Relaxed structures from a DFT study of an O vacancy in a stack of amorphous Al2O3 between Pt(111) electrodes

They can include metastable forms and reference structures, such as a clean host or a free molecule. Learned potentials proposed many of the starting structures, and made any amorphous part.

A periodic cell (Al58O86Pt75), relaxed in r2SCAN:
219
Lattice="10.0476 0 0 0.3865 10.0402 0 0.6893 0.0438 27.5804" pbc="T T T"
Pt 8.556 3.951 0.034
Pt 1.884 7.319 0.035
Pt 9.993 9.341 0.025
Pt 7.654 1.243 0.051
Pt 0.368 1.928 0.126
Pt 3.008 2.623 0.069
Pt 5.689 3.202 0.117
Pt 1.158 4.615 0.085
Pt 6.527 5.972 0.082
Pt 4.531 7.998 0.173
Pt 6.478 0.117 2.232
Pt 8.124 5.472 2.248
Pt 4.649 2.122 2.346
Pt 7.365 2.8 2.32
Pt 5.379 4.799 2.322
Pt 6.142 7.487 2.3
Pt 8.831 8.177 2.259
Pt 9.239 0.776 2.361
Pt 1.93 1.455 2.441
Pt 10.074 3.456 2.391
Pt 2.705 4.102 2.414
Pt 0.75 6.16 2.357
Pt 3.423 6.81 2.383
Pt 1.516 8.85 2.364
Pt 4.206 9.545 2.369
Pt 6.956 4.295 4.549
Pt 7.702 6.997 4.486
Pt 6.206 1.631 4.591
Pt 8.958 2.308 4.598
Pt 9.649 5.006 4.575
Pt 2.281 5.707 4.615
Pt 4.988 6.362 4.57
Pt 10.39 7.707 4.59
Pt 5.79 9.037 4.562
Pt 8.502 9.68 4.552
Pt 0.799 0.329 4.691
Pt 3.485 1 4.689
Pt 4.251 3.662 4.656
Pt 3.047 8.379 4.682
Pt 1.587 2.997 4.771
Pt 6.525 5.876 6.719
Pt 7.762 1.197 6.816
Pt 8.513 3.832 6.788
Pt 3.812 5.229 6.834
Pt 9.216 6.578 6.784
Pt 7.333 8.599 6.777
Pt 5.036 0.533 6.931
Pt 5.788 3.171 6.863
Pt 1.135 4.592 6.902
Pt 1.854 7.257 6.921
Pt 4.64 7.926 6.854
Pt 10.07 9.278 6.87
Pt 0.483 1.888 7.027
Pt 3.155 2.489 7.122
Pt 2.696 9.903 7.053
Pt 8.047 5.406 8.985
Pt 6.183 7.395 9.025
Pt 8.874 8.204 9.038
Pt 5.365 4.747 9.067
Pt 3.462 6.818 9.111
Pt 6.566 0.106 9.231
Pt 9.192 0.843 9.169
Pt 7.26 2.757 9.168
Pt 9.926 3.489 9.211
Pt 2.643 4.186 9.204
Pt 0.695 6.192 9.175
Pt 4.231 9.498 9.214
Pt 1.527 8.937 9.328
Pt 4.589 2.123 9.456
Pt 1.853 1.597 9.569
O 6.589 7.224 11.059
Al 3.568 5.465 11.243
O 10.267 6.121 11.334
Al 6.488 8.945 11.317
Al 9.294 4.622 11.363
O 1.302 8.87 11.392
O 4.965 2.158 11.568
O 2.01 1.522 11.695
O 7.586 4.609 11.927
O 4.867 9.348 11.926
O 5.151 4.941 11.968
Al 6.419 3.198 12.093
O 3.072 6.967 12.143
Al 1.331 7.238 12.079
O 2.75 4.223 12.238
O 10.058 3.46 12.426
Al 6.571 6.112 12.415
Al 1.048 0.217 12.545
O 7.722 1.998 12.464
Al 4.002 0.967 12.614
O 7.627 9.102 12.655
Al 1.65 3.096 13.084
Al 4.079 8.156 13.118
Al 4.205 4.011 13.274
O 9.915 9.737 13.324
Al 7.161 0.638 13.444
O 5.492 7.095 13.505
Al 8.947 8.103 13.516
O 3.051 9.884 13.474
Al 9.057 2.522 13.593
O 8.05 6.51 13.561
O 5.755 3.328 13.821
O 0.712 7.381 13.752
O 5.485 0.774 13.922
O 3.367 2.296 13.91
O 0.764 1.658 13.998
O 3.91 5.15 14.539
O 8.784 3.818 14.746
O 1.491 4.034 14.746
O 8.148 1.311 14.84
O 3.498 7.745 14.844
Al 8.007 5.383 14.937
Al 2.254 0.871 15.041
Al 5.11 2.13 15.078
Al 1.78 7.898 15.098
Al 9.447 0.043 15.15
Al 4.969 6.587 15.184
O 8.683 8.651 15.203
O 1.468 9.566 15.474
O 6.418 5.43 15.717
Al 2.862 4.538 15.823
Al 10.19 4.125 15.945
O 3.983 0.791 15.986
O 9.3 5.739 16.099
O 5.917 8.039 16.093
O 6.353 2.684 16.459
O 4.055 3.288 16.454
Al 7.545 8.609 16.5
O 1.473 7.209 16.735
O 1.838 1.597 16.759
Al 7.933 1.918 16.813
O 4.104 5.836 16.787
Al 5.055 9.43 16.846
O 9.139 0.488 16.899
Al 5.536 4.375 16.874
O 1.578 4.483 17.114
O 9.471 2.941 17.158
Al 9.905 6.752 17.344
O 6.791 9.982 17.367
Al 3.393 1.953 17.527
Al 10.396 1.451 17.616
Al 3.024 6.93 17.61
O 8.63 7.944 17.748
O 3.796 8.513 17.737
O 4.348 0.586 18.527
O 5.825 4.751 18.63
O 7.646 1.911 18.725
O 10.011 5.793 18.791
Al 1.472 4.609 18.857
Al 6.173 0.896 18.994
O 2.955 2.786 19.049
O 2.594 6.007 19.06
O 10.362 1.178 19.38
Al 8.166 8.314 19.398
Al 3.956 9.129 19.445
Al 5.785 6.187 19.792
O 7.459 6.745 19.775
Al 9.069 2.485 19.902
O 2.234 8.604 19.893
Al 6.347 3.686 19.986
O 4.595 7.449 19.963
O 10.604 3.704 20.131
Al 8.881 5.552 20.121
O 7.079 9.595 20.106
O 5.46 2.199 20.2
O 8.07 3.984 20.172
O 9.475 9.043 20.323
Al 1.014 9.777 20.442
Al 3.668 1.986 20.482
Al 2.82 6.923 20.576
O 3.617 0.179 20.943
O 5.761 4.998 21.151
O 8.424 1.609 21.393
Al 8.316 9.955 21.401
O 2.259 5.478 21.53
O 9.486 6.317 21.493
Al 1.347 3.94 21.741
O 2.768 2.736 21.831
O 1.538 10.047 22.134
O 3.188 7.605 22.209
Al 3.188 9.349 22.309
O 10.003 3.451 22.763
O 8.613 8.952 22.799
Al 6.147 5.262 22.876
Al 8.873 7.122 22.854
Al 8.448 2.413 23.04
O 7.086 6.787 23.146
Al 2.863 6.009 23.155
O 7.395 4.016 23.358
Al 3.112 2.814 23.61
O 4.588 5.573 23.747
O 2.154 4.368 23.764
O 7.18 1.185 23.855
O 4.662 2.318 23.944
Al 1.081 0.476 23.991
O 9.517 1.282 23.975
O 3.295 9.828 24.001
O 9.783 6.64 24.223
Al 10.735 3.478 24.401
Al 8.861 9.902 24.365
O 1.777 2.059 24.504
O 2.509 6.85 24.711
Al 6.835 7.507 24.789
O 10.642 9.171 24.824
Al 5.962 1.857 24.941
O 5.117 7.949 24.956
Al 7.793 4.438 25.085
Al 10.918 7.443 25.248
O 7.873 8.783 25.345
O 9.414 3.906 25.44
Al 4.143 6.431 25.375
Al 4.299 9.492 25.437
O 7.107 5.969 25.575
O 6.63 3.295 25.695
Pt 5.522 0.651 27.127
Pt 4.447 5.348 27.54
Pt 10.007 6.708 27.536
Pt 7.947 8.744 27.497
Pt 3.286 10.043 27.554

A periodic cell (Al58O86Pt75), relaxed in r2SCAN:
219
Lattice="10.0476 0 0 0.3865 10.0402 0 0.6893 0.0438 27.5804" pbc="T T T"
Pt 7.732 1.304 0.048
Pt 8.587 4.015 0.002
Pt 1.949 7.401 0.022
Pt 10.097 9.407 0.022
Pt 0.427 1.985 0.113
Pt 3.057 2.684 0.101
Pt 5.729 3.323 0.109
Pt 1.201 4.672 0.069
Pt 6.574 6.04 0.052
Pt 4.6 8.067 0.137
Pt 8.155 5.527 2.221
Pt 8.867 8.228 2.243
Pt 6.528 0.176 2.266
Pt 7.387 2.858 2.305
Pt 5.409 4.87 2.32
Pt 0.784 6.217 2.341
Pt 6.17 7.546 2.296
Pt 9.278 0.828 2.358
Pt 1.96 1.505 2.435
Pt 4.678 2.187 2.369
Pt 10.098 3.508 2.371
Pt 2.733 4.17 2.411
Pt 3.456 6.873 2.375
Pt 1.558 8.909 2.351
Pt 4.241 9.596 2.372
Pt 6.979 4.343 4.537
Pt 7.723 7.037 4.473
Pt 6.23 1.679 4.601
Pt 8.974 2.352 4.59
Pt 9.668 5.047 4.558
Pt 2.296 5.756 4.613
Pt 5.006 6.413 4.57
Pt 10.406 7.749 4.576
Pt 5.807 9.08 4.577
Pt 8.526 9.719 4.555
Pt 0.819 0.376 4.685
Pt 3.505 1.048 4.692
Pt 4.271 3.715 4.654
Pt 3.061 8.426 4.675
Pt 1.602 3.045 4.76
Pt 6.539 5.908 6.714
Pt 7.779 1.227 6.819
Pt 8.529 3.863 6.779
Pt 3.825 5.26 6.833
Pt 9.231 6.608 6.773
Pt 7.344 8.627 6.779
Pt 5.051 0.564 6.941
Pt 5.806 3.205 6.856
Pt 1.148 4.623 6.898
Pt 1.868 7.289 6.921
Pt 4.646 7.955 6.857
Pt 10.084 9.308 6.862
Pt 0.5 1.919 7.024
Pt 2.712 9.937 7.047
Pt 3.171 2.523 7.109
Pt 8.056 5.42 8.977
Pt 6.195 7.404 9.026
Pt 8.881 8.216 9.032
Pt 5.374 4.755 9.064
Pt 3.473 6.821 9.117
Pt 6.576 0.117 9.238
Pt 9.203 0.856 9.166
Pt 7.268 2.772 9.167
Pt 9.934 3.501 9.21
Pt 2.65 4.191 9.204
Pt 0.701 6.193 9.172
Pt 4.238 9.501 9.214
Pt 1.531 8.934 9.316
Pt 4.595 2.127 9.451
Pt 1.862 1.597 9.562
O 6.567 7.226 11.066
Al 3.554 5.455 11.247
O 10.255 6.12 11.338
Al 6.47 8.948 11.316
Al 9.284 4.619 11.361
O 1.307 8.866 11.386
O 4.949 2.159 11.566
O 2.053 1.497 11.707
O 7.575 4.608 11.931
O 4.846 9.344 11.923
O 5.138 4.938 11.98
Al 6.399 3.201 12.091
Al 1.324 7.236 12.078
O 3.064 6.958 12.151
O 2.738 4.219 12.26
O 10.051 3.449 12.423
Al 6.556 6.112 12.419
Al 1.047 0.207 12.543
O 7.7 1.995 12.459
Al 3.95 0.971 12.583
O 7.612 9.101 12.657
Al 1.637 3.1 13.108
Al 4.068 8.152 13.127
Al 4.194 4.014 13.29
O 9.913 9.726 13.316
Al 7.127 0.64 13.438
O 5.477 7.088 13.522
Al 8.936 8.098 13.51
O 3.036 9.867 13.487
Al 9.036 2.514 13.582
O 8.031 6.507 13.566
O 5.739 3.319 13.826
O 0.702 7.373 13.753
O 5.456 0.763 13.92
O 3.35 2.288 13.933
O 0.75 1.651 13.998
O 3.897 5.133 14.572
O 8.763 3.811 14.737
O 8.129 1.299 14.83
O 1.473 4.03 14.763
Al 7.978 5.372 14.933
O 3.482 7.731 14.857
Al 2.246 0.86 15.047
Al 9.438 0.038 15.137
Al 5.082 2.111 15.071
Al 1.764 7.89 15.102
Al 4.948 6.579 15.202
O 8.682 8.638 15.2
O 1.455 9.558 15.483
O 6.396 5.419 15.735
Al 10.16 4.117 15.941
Al 2.843 4.521 15.852
O 3.969 0.776 16.003
O 9.273 5.729 16.094
O 5.904 8.03 16.118
O 6.328 2.671 16.452
O 4.026 3.272 16.49
Al 7.535 8.613 16.486
O 1.441 7.197 16.743
O 1.828 1.595 16.763
Al 7.901 1.893 16.802
O 4.074 5.822 16.819
O 9.125 0.483 16.887
Al 5.516 4.347 16.88
Al 5.046 9.421 16.868
O 1.542 4.466 17.133
O 9.44 2.936 17.152
Al 9.864 6.754 17.33
O 6.812 10.005 17.338
Al 10.376 1.453 17.597
Al 3.384 1.916 17.55
Al 2.987 6.917 17.629
O 8.601 7.942 17.746
O 3.77 8.491 17.738
O 4.378 0.514 18.531
O 5.804 4.701 18.643
O 7.623 1.929 18.73
O 9.931 5.781 18.783
Al 1.353 4.659 18.853
Al 6.172 0.882 18.987
O 2.99 2.651 19.113
O 2.516 5.995 19.08
O 10.329 1.175 19.354
Al 8.126 8.31 19.393
Al 3.946 9.079 19.449
Al 5.744 6.143 19.781
O 7.399 6.746 19.752
Al 9.065 2.489 19.891
O 2.218 8.576 19.898
Al 6.359 3.651 20
O 4.548 7.389 19.963
O 10.643 3.659 20.135
Al 8.813 5.595 20.132
O 7.06 9.593 20.103
O 5.488 2.154 20.249
O 8.08 3.996 20.179
O 9.442 9.054 20.286
Al 0.985 9.76 20.38
Al 3.714 1.897 20.532
Al 2.788 6.863 20.605
O 3.622 0.106 20.955
O 5.762 4.984 21.164
O 8.4 1.652 21.392
O 9.455 6.418 21.448
Al 8.318 9.988 21.37
O 2.308 5.374 21.584
Al 1.44 3.82 21.725
O 2.896 2.633 21.964
O 1.465 10.048 22.061
O 3.125 7.552 22.212
Al 3.085 9.291 22.256
O 10.09 3.477 22.78
Al 8.86 7.184 22.842
O 8.578 9.013 22.785
Al 6.164 5.359 22.872
Al 8.457 2.478 23.045
O 7.071 6.886 23.121
Al 2.898 5.94 23.211
O 7.41 4.096 23.334
Al 3.134 2.623 23.78
O 4.639 5.687 23.791
Al 1.013 0.455 23.94
O 7.164 1.294 23.91
O 9.49 1.287 23.896
O 2.319 4.271 23.908
O 3.131 9.799 23.92
O 9.77 6.644 24.186
O 4.45 1.641 24.436
Al 10.779 3.514 24.442
Al 8.837 9.947 24.352
O 1.696 2.005 24.579
O 2.472 6.867 24.694
Al 6.789 7.623 24.765
O 10.573 9.183 24.797
O 5.103 8.214 24.918
Al 7.767 4.515 25.082
Al 6.067 1.812 25.17
Al 10.885 7.466 25.221
Al 4.336 9.933 25.225
O 7.854 8.861 25.347
O 9.378 3.911 25.398
Al 4.121 6.699 25.397
O 7.105 6.075 25.539
O 6.499 3.432 25.637
Pt 5.67 0.709 27.346
Pt 3.019 0.074 27.474
Pt 4.484 5.441 27.521
Pt 10.068 6.77 27.515
Pt 8.042 8.78 27.507

A periodic cell (Al58O86Pt75), relaxed in r2SCAN:
219
Lattice="10.0476 0 0 0.3865 10.0402 0 0.6893 0.0438 27.5804" pbc="T T T"
Pt 8.698 4.07 0.029
Pt 3.887 5.387 0.033
Pt 2.038 7.428 0.042
Pt 7.833 1.313 0.129
Pt 0.5 2.001 0.128
Pt 3.136 2.695 0.092
Pt 1.288 4.695 0.09
Pt 6.649 6.068 0.101
Pt 10.162 9.42 0.058
Pt 5.858 3.335 0.213
Pt 4.69 8.13 0.194
Pt 6.577 0.188 2.324
Pt 8.221 5.547 2.251
Pt 0.836 6.231 2.346
Pt 8.905 8.24 2.253
Pt 9.348 0.828 2.405
Pt 2.02 1.511 2.437
Pt 4.73 2.204 2.419
Pt 7.462 2.866 2.372
Pt 10.153 3.516 2.391
Pt 2.778 4.167 2.439
Pt 5.463 4.885 2.377
Pt 3.5 6.881 2.412
Pt 6.209 7.549 2.351
Pt 1.626 8.916 2.377
Pt 4.297 9.609 2.423
Pt 7.758 7.042 4.502
Pt 9.013 2.358 4.632
Pt 7.02 4.353 4.579
Pt 9.703 5.051 4.581
Pt 2.322 5.759 4.638
Pt 5.033 6.42 4.615
Pt 10.436 7.754 4.57
Pt 5.847 9.082 4.628
Pt 8.563 9.724 4.591
Pt 0.86 0.382 4.699
Pt 3.54 1.049 4.716
Pt 6.267 1.685 4.652
Pt 4.305 3.723 4.683
Pt 3.095 8.428 4.712
Pt 1.632 3.053 4.773
Pt 6.57 5.915 6.746
Pt 8.552 3.863 6.814
Pt 9.261 6.613 6.787
Pt 7.37 8.63 6.811
Pt 7.8 1.225 6.859
Pt 5.834 3.21 6.887
Pt 1.166 4.623 6.92
Pt 3.847 5.263 6.859
Pt 1.888 7.291 6.934
Pt 4.668 7.958 6.893
Pt 10.111 9.308 6.873
Pt 5.071 0.568 6.98
Pt 0.519 1.918 7.036
Pt 3.19 2.533 7.101
Pt 2.736 9.944 7.067
Pt 8.078 5.414 9
Pt 6.213 7.398 9.048
Pt 8.898 8.211 9.046
Pt 5.393 4.746 9.088
Pt 3.485 6.81 9.136
Pt 9.218 0.851 9.189
Pt 7.286 2.768 9.21
Pt 9.951 3.489 9.232
Pt 2.665 4.172 9.218
Pt 0.717 6.18 9.187
Pt 4.252 9.487 9.244
Pt 6.595 0.115 9.265
Pt 1.538 8.92 9.321
Pt 4.615 2.117 9.451
Pt 1.873 1.576 9.552
O 6.583 7.228 11.081
Al 3.542 5.479 11.255
Al 6.456 8.949 11.329
Al 9.272 4.623 11.37
O 10.244 6.122 11.351
O 1.285 8.869 11.39
O 4.937 2.166 11.568
O 2.056 1.488 11.7
O 4.827 9.351 11.924
O 7.569 4.608 11.953
O 5.127 4.946 11.97
Al 6.397 3.197 12.087
Al 1.304 7.242 12.089
O 2.719 4.229 12.242
O 3.042 6.97 12.167
O 10.042 3.452 12.428
Al 6.55 6.109 12.428
Al 1.027 0.213 12.539
O 7.697 1.995 12.47
Al 3.913 0.982 12.564
O 7.598 9.106 12.664
Al 1.63 3.113 13.11
Al 4.046 8.165 13.129
Al 4.183 4.006 13.265
O 9.896 9.736 13.324
Al 7.119 0.643 13.449
O 5.456 7.094 13.502
Al 8.919 8.102 13.51
O 3.009 9.867 13.488
Al 9.031 2.521 13.592
O 8.024 6.508 13.583
O 5.727 3.321 13.817
O 0.681 7.378 13.762
O 5.447 0.76 13.928
O 3.338 2.307 13.901
O 0.749 1.657 13.993
O 3.873 5.14 14.535
O 8.125 1.314 14.842
O 8.767 3.809 14.757
O 1.457 4.036 14.768
O 3.471 7.749 14.87
Al 2.199 0.855 15.039
Al 7.991 5.375 14.952
Al 5.054 2.12 15.052
Al 1.743 7.888 15.111
Al 9.404 0.028 15.152
Al 4.941 6.561 15.17
O 8.644 8.652 15.189
O 1.421 9.555 15.495
O 6.39 5.407 15.706
Al 2.827 4.54 15.833
O 3.9 0.779 15.953
Al 10.164 4.107 15.977
O 5.892 7.997 16.059
O 9.265 5.705 16.152
O 4.009 3.276 16.448
O 6.301 2.669 16.45
Al 7.505 8.595 16.476
O 1.44 7.187 16.747
Al 4.993 9.39 16.727
O 1.769 1.584 16.773
Al 7.894 1.924 16.783
O 4.081 5.815 16.776
O 9.068 0.463 16.908
Al 5.505 4.36 16.863
O 9.432 2.917 17.166
O 1.544 4.466 17.15
O 6.693 9.989 17.273
Al 9.896 6.689 17.409
Al 3.323 1.964 17.503
Al 10.327 1.418 17.627
Al 2.997 6.901 17.601
O 8.581 7.9 17.72
O 3.786 8.492 17.703
O 4.243 0.658 18.507
O 5.811 4.729 18.615
O 7.583 1.931 18.71
Al 6.092 0.914 18.872
Al 1.58 4.483 18.929
O 10.024 5.811 18.906
O 2.875 2.858 19.033
O 2.617 5.966 19.039
O 10.298 1.129 19.397
Al 8.101 8.253 19.351
Al 3.912 9.08 19.391
Al 5.759 6.145 19.801
O 7.435 6.71 19.817
Al 9.059 2.493 19.944
Al 6.351 3.643 19.948
O 2.179 8.536 19.863
O 6.985 9.567 19.919
O 4.571 7.421 19.965
O 5.418 2.176 20.158
O 10.601 3.643 20.209
O 8.063 3.979 20.183
Al 8.889 5.544 20.224
O 9.382 8.997 20.325
Al 3.637 1.914 20.385
Al 0.947 9.691 20.409
Al 2.813 6.855 20.574
O 3.55 0.114 20.837
O 5.737 4.944 21.14
Al 8.146 9.988 21.211
O 8.269 1.604 21.378
O 2.328 5.344 21.438
O 9.349 6.263 21.687
O 2.785 2.489 21.848
Al 1.392 3.785 21.844
O 1.465 9.954 22.118
O 3.095 7.554 22.235
Al 3.178 9.309 22.231
O 8.078 9.036 22.639
O 9.902 3.161 22.773
Al 6.07 5.222 22.875
Al 8.656 7.279 22.866
Al 8.27 2.392 23.048
Al 2.818 5.822 23.119
O 6.927 6.777 23.207
O 7.359 4.043 23.38
O 3.445 0.144 23.63
Al 3.131 2.002 23.574
O 1.943 4.271 23.564
O 4.53 5.493 23.746
O 6.806 1.412 23.835
Al 0.734 0.36 23.86
O 9.153 0.897 24.014
O 9.716 7.501 24.186
Al 8.094 9.966 24.171
O 1.555 1.834 24.396
Al 10.724 3.394 24.363
O 4.384 2.661 24.457
O 2.378 6.506 24.717
Al 6.533 7.49 24.836
O 1.827 9.074 24.788
O 4.783 7.851 25.002
Al 7.809 4.496 25.089
Al 5.775 2.03 25.183
Al 3.608 9.253 25.222
Al 1.003 7.51 25.265
O 7.445 8.877 25.31
O 9.458 4.006 25.373
Al 3.998 6.217 25.402
O 7.154 6.035 25.599
O 6.741 3.344 25.792
Pt 5.743 0.789 27.412
Pt 3.126 0.104 27.471
Pt 10.138 6.806 27.494
Pt 8.106 8.793 27.549

A periodic cell (Al58O86Pt75), relaxed in r2SCAN:
219
Lattice="10.0476 0 0 0.3865 10.0402 0 0.6893 0.0438 27.5804" pbc="T T T"
Pt 3.011 2.603 0
Pt 3.773 5.264 0.017
Pt 7.701 1.239 0.074
Pt 0.376 1.915 0.144
Pt 5.71 3.236 0.137
Pt 8.585 3.942 0.066
Pt 1.177 4.595 0.103
Pt 6.563 5.938 0.115
Pt 1.914 7.306 0.081
Pt 10.038 9.325 0.054
Pt 6.507 0.119 2.274
Pt 5.4 4.798 2.344
Pt 8.151 5.458 2.279
Pt 6.146 7.493 2.262
Pt 8.852 8.166 2.283
Pt 4.235 9.492 2.278
Pt 9.263 0.772 2.393
Pt 4.653 2.114 2.378
Pt 7.371 2.789 2.35
Pt 10.091 3.443 2.42
Pt 2.72 4.082 2.44
Pt 0.773 6.143 2.385
Pt 3.451 6.802 2.36
Pt 1.547 8.846 2.367
Pt 1.958 1.44 2.452
Pt 7.701 6.996 4.491
Pt 5.795 9.023 4.549
Pt 6.226 1.626 4.628
Pt 8.973 2.306 4.632
Pt 6.969 4.293 4.574
Pt 9.662 5.008 4.601
Pt 2.3 5.71 4.642
Pt 4.999 6.363 4.56
Pt 10.397 7.704 4.601
Pt 8.513 9.674 4.579
Pt 0.808 0.321 4.702
Pt 3.507 0.973 4.663
Pt 4.268 3.653 4.67
Pt 3.059 8.368 4.658
Pt 1.609 2.984 4.785
Pt 6.533 5.886 6.726
Pt 7.774 1.199 6.85
Pt 8.52 3.835 6.812
Pt 3.826 5.23 6.844
Pt 9.221 6.582 6.802
Pt 4.64 7.923 6.843
Pt 7.334 8.603 6.787
Pt 5.042 0.531 6.923
Pt 5.802 3.174 6.885
Pt 1.142 4.591 6.915
Pt 1.859 7.26 6.933
Pt 10.08 9.284 6.884
Pt 0.504 1.892 7.047
Pt 2.712 9.906 7.025
Pt 3.173 2.494 7.127
Pt 8.052 5.414 9.002
Pt 6.192 7.408 9.028
Pt 8.875 8.213 9.042
Pt 5.371 4.761 9.08
Pt 3.472 6.83 9.125
Pt 6.563 0.121 9.243
Pt 9.196 0.853 9.187
Pt 7.262 2.771 9.208
Pt 9.931 3.498 9.226
Pt 2.647 4.199 9.216
Pt 0.705 6.209 9.193
Pt 4.237 9.511 9.194
Pt 1.53 8.936 9.321
Pt 4.583 2.141 9.46
Pt 1.855 1.602 9.564
O 6.579 7.248 11.071
Al 3.556 5.48 11.25
Al 6.47 8.969 11.326
Al 9.286 4.641 11.364
O 10.263 6.136 11.363
O 1.311 8.88 11.396
O 4.945 2.173 11.589
O 2.069 1.506 11.719
O 4.849 9.369 11.945
O 7.585 4.626 11.958
O 5.146 4.949 11.971
Al 6.403 3.216 12.085
Al 1.328 7.256 12.101
O 3.066 6.974 12.178
O 2.744 4.229 12.254
O 10.051 3.469 12.427
Al 6.57 6.127 12.416
Al 1.045 0.223 12.544
O 7.701 2.015 12.471
Al 3.917 0.993 12.572
O 7.615 9.13 12.663
Al 1.635 3.126 13.109
Al 4.078 8.175 13.129
Al 4.203 4.022 13.276
O 9.917 9.751 13.326
Al 7.126 0.664 13.456
O 5.481 7.097 13.499
Al 8.937 8.132 13.522
O 3.022 9.881 13.501
Al 9.035 2.547 13.592
O 8.048 6.538 13.576
O 5.74 3.33 13.83
O 0.724 7.41 13.782
O 3.348 2.298 13.945
O 5.466 0.764 13.974
O 0.751 1.68 14.006
O 3.901 5.171 14.538
O 8.141 1.344 14.837
O 8.786 3.839 14.763
O 1.483 4.063 14.751
Al 8.016 5.41 14.947
O 3.531 7.798 14.896
Al 2.234 0.905 15.042
Al 9.434 0.069 15.142
Al 5.085 2.138 15.079
Al 1.793 7.937 15.122
Al 4.983 6.575 15.172
O 8.668 8.69 15.204
O 1.452 9.6 15.513
O 6.421 5.416 15.717
Al 2.857 4.566 15.822
O 3.955 0.798 16.034
Al 10.193 4.153 15.96
O 5.965 8.002 16.03
O 9.307 5.765 16.119
O 6.332 2.684 16.476
O 4.044 3.308 16.453
Al 7.552 8.626 16.517
Al 5.027 9.345 16.694
O 1.814 1.643 16.763
Al 7.937 1.977 16.795
O 4.117 5.855 16.792
O 1.501 7.239 16.764
O 9.089 0.509 16.895
Al 5.531 4.385 16.884
O 1.583 4.513 17.114
O 9.47 2.964 17.17
Al 9.938 6.751 17.379
O 6.656 9.911 17.435
Al 3.364 1.996 17.529
Al 10.369 1.449 17.6
Al 3.049 6.947 17.638
O 8.65 7.964 17.749
O 3.857 8.541 17.758
O 5.815 4.764 18.643
O 4.228 0.768 18.694
O 7.637 1.906 18.711
O 10.059 5.8 18.823
Al 1.597 4.515 18.872
Al 6.145 0.923 19
O 2.91 2.936 19.036
O 2.645 5.989 19.078
O 10.363 1.173 19.359
Al 8.134 8.337 19.382
Al 3.969 9.154 19.469
O 7.45 6.761 19.747
Al 5.78 6.21 19.794
Al 9.067 2.493 19.889
O 2.239 8.595 19.862
Al 6.358 3.726 20.008
O 4.598 7.472 19.988
O 10.619 3.68 20.144
Al 8.891 5.578 20.11
O 7.056 9.62 20.113
O 5.487 2.242 20.245
O 8.085 4 20.152
O 9.451 9.05 20.304
Al 3.693 1.955 20.377
Al 1 9.752 20.389
Al 2.825 6.924 20.585
O 3.614 0.172 20.994
O 5.781 5.04 21.17
O 8.414 1.627 21.391
Al 8.31 9.968 21.388
O 9.417 6.327 21.52
O 2.243 5.484 21.559
Al 1.354 3.936 21.733
O 2.874 2.757 21.817
O 1.501 10.029 22.073
O 3.18 7.611 22.223
Al 3.176 9.352 22.337
O 10.052 3.422 22.784
O 8.588 8.98 22.794
Al 6.156 5.317 22.898
Al 8.837 7.145 22.887
Al 8.437 2.435 23.035
Al 2.859 6.028 23.176
O 7.052 6.83 23.227
O 7.395 4.029 23.345
Al 3.171 2.881 23.56
O 2.175 4.336 23.796
O 4.566 5.523 23.759
Al 0.987 0.41 23.874
O 7.152 1.225 23.88
O 9.502 1.295 23.959
O 3.166 9.873 24.001
O 9.782 6.629 24.217
O 4.422 1.987 24.366
Al 10.755 3.447 24.436
Al 8.834 9.903 24.372
O 1.846 1.999 24.528
O 2.477 6.83 24.723
O 10.583 9.157 24.77
Al 6.847 7.472 24.923
Al 6.038 1.759 25.128
Al 7.809 4.392 25.093
Al 10.892 7.447 25.258
Al 3.282 0.91 25.366
O 9.414 3.828 25.441
O 5.194 7.774 25.366
O 7.871 8.804 25.369
Al 4.07 6.427 25.463
O 7.268 5.936 25.631
O 6.561 3.326 25.672
Pt 5.626 0.692 27.311
Pt 8.007 8.722 27.526
Pt 3.329 10.047 27.535
Pt 10.039 6.703 27.551
Pt 5.261 8.099 27.567
